Relaxed surfaces of Cu26Na3 (P4/mmm)

Miller indices refer to the conventional cell with roughly a = 3.5 Å, c = 32.5 Å. A slab's termination, or an adsorbate's site, needn't be the most stable one. Unless it was free, the lattice is the bulk crystal's, which may come from another functional.

A (112) slab (130 Cu and 15 Na atoms), relaxed in r2SCAN with the first 51 atoms held:
145
Lattice="5.0248 0 0 0 32.8258 0 0 0 27.0953" pbc="T T F"
Cu 0 1.012 11.41
Cu 2.512 1.012 11.41
Cu 1.256 10.087 11.545
Cu 3.769 10.087 11.545
Na 2.512 18.628 11.596
Cu 1.256 28.302 11.824
Cu 3.769 28.302 11.824
Cu 0 4.574 11.962
Cu 2.512 4.575 11.962
Cu 0 22.761 12.237
Cu 2.512 22.762 12.237
Cu 1.256 31.864 12.376
Cu 3.769 31.864 12.376
Cu 0 8.141 12.514
Cu 2.512 8.142 12.515
Cu 0 26.328 12.789
Cu 2.512 26.329 12.789
Cu 1.256 2.601 12.927
Cu 3.769 2.601 12.927
Na 0 12.275 13.155
Cu 1.256 20.815 13.207
Cu 3.769 20.815 13.207
Cu 0 29.891 13.341
Cu 2.512 29.891 13.341
Cu 1.256 6.166 13.48
Cu 3.769 6.166 13.48
Na 2.512 15.259 13.617
Cu 1.256 24.353 13.754
Cu 3.769 24.353 13.754
Cu 0 0.627 13.893
Cu 2.512 0.627 13.893
Cu 1.256 9.703 14.028
Cu 3.769 9.703 14.028
Na 0 18.243 14.079
Cu 1.256 27.917 14.307
Cu 3.769 27.917 14.307
Cu 0 4.191 14.445
Cu 2.512 4.189 14.445
Cu 0 22.377 14.72
Cu 2.512 22.376 14.72
Cu 1.256 31.48 14.858
Cu 3.769 31.48 14.858
Cu 0 7.757 14.997
Cu 2.512 7.756 14.997
Cu 0 25.944 15.272
Cu 2.512 25.943 15.272
Cu 1.256 2.217 15.41
Cu 3.769 2.217 15.41
Na 2.512 11.891 15.638
Cu 1.256 20.431 15.689
Cu 3.769 20.431 15.689
Na 0 11.666 6.879
Cu 1.256 32.628 7.514
Cu 3.769 32.628 7.514
Cu 2.512 8.893 7.636
Cu 0 8.847 7.662
Cu 0 27.112 7.926
Cu 2.512 27.112 7.926
Cu 1.256 3.373 8.035
Cu 3.769 3.373 8.035
Cu 1.261 21.647 8.414
Cu 3.764 21.647 8.414
Cu 0 30.667 8.363
Cu 2.512 30.667 8.364
Cu 1.262 6.902 8.492
Cu 3.763 6.902 8.492
Na 2.512 15.968 8.52
Cu 1.256 25.157 8.787
Cu 3.769 25.157 8.787
Cu 0 1.424 8.88
Cu 2.512 1.424 8.88
Na 0 19.048 8.982
Cu 1.255 10.386 9.116
Cu 3.77 10.386 9.116
Cu 1.256 28.734 9.288
Cu 3.769 28.734 9.288
Cu 0 4.977 9.421
Cu 2.512 4.972 9.424
Cu 0 23.227 9.734
Cu 2.512 23.23 9.74
Cu 1.256 32.257 9.909
Cu 3.769 32.257 9.909
Cu 0 8.456 10.074
Cu 2.512 8.459 10.062
Cu 0 26.737 10.323
Cu 2.512 26.736 10.323
Na 2.512 12.678 10.413
Cu 1.256 2.99 10.457
Cu 3.769 2.99 10.457
Cu 1.254 21.215 10.765
Cu 3.771 21.215 10.765
Cu 0 30.267 10.856
Cu 2.512 30.268 10.856
Cu 1.257 6.509 11.001
Cu 3.768 6.509 11.001
Na 0 15.658 11.071
Cu 1.255 24.748 11.282
Cu 3.77 24.748 11.282
Cu 0 29.52 15.828
Cu 2.512 29.52 15.828
Cu 1.255 5.772 15.952
Cu 3.77 5.772 15.952
Na 0 14.857 16.165
Cu 1.257 24.005 16.232
Cu 3.768 24.005 16.232
Cu 0 0.235 16.365
Cu 2.512 0.234 16.365
Cu 1.254 9.307 16.469
Cu 3.771 9.307 16.469
Na 2.512 17.838 16.819
Cu 1.256 27.531 16.77
Cu 3.769 27.531 16.77
Cu 0 3.785 16.91
Cu 2.512 3.786 16.91
Cu 0 22.057 17.16
Cu 2.512 22.053 17.171
Cu 1.256 31.065 17.395
Cu 3.769 31.065 17.395
Cu 0 7.298 17.498
Cu 2.512 7.295 17.492
Cu 0 25.535 17.808
Cu 2.512 25.54 17.806
Cu 1.256 1.796 17.943
Cu 3.769 1.796 17.943
Cu 1.255 20.127 18.119
Cu 3.77 20.127 18.119
Na 0 11.472 18.252
Cu 0 29.124 18.317
Cu 2.512 29.124 18.316
Cu 1.256 5.37 18.446
Cu 3.768 5.37 18.446
Na 2.512 14.556 18.721
Cu 1.262 23.608 18.739
Cu 3.763 23.608 18.739
Cu 1.262 8.875 18.82
Cu 3.763 8.875 18.82
Cu 0 32.671 18.781
Cu 2.512 32.671 18.781
Cu 1.256 27.163 19.167
Cu 3.769 27.163 19.167
Cu 0 3.417 19.308
Cu 2.512 3.417 19.308
Cu 2.512 21.618 19.6
Cu 0 21.665 19.574
Na 0 18.848 20.357
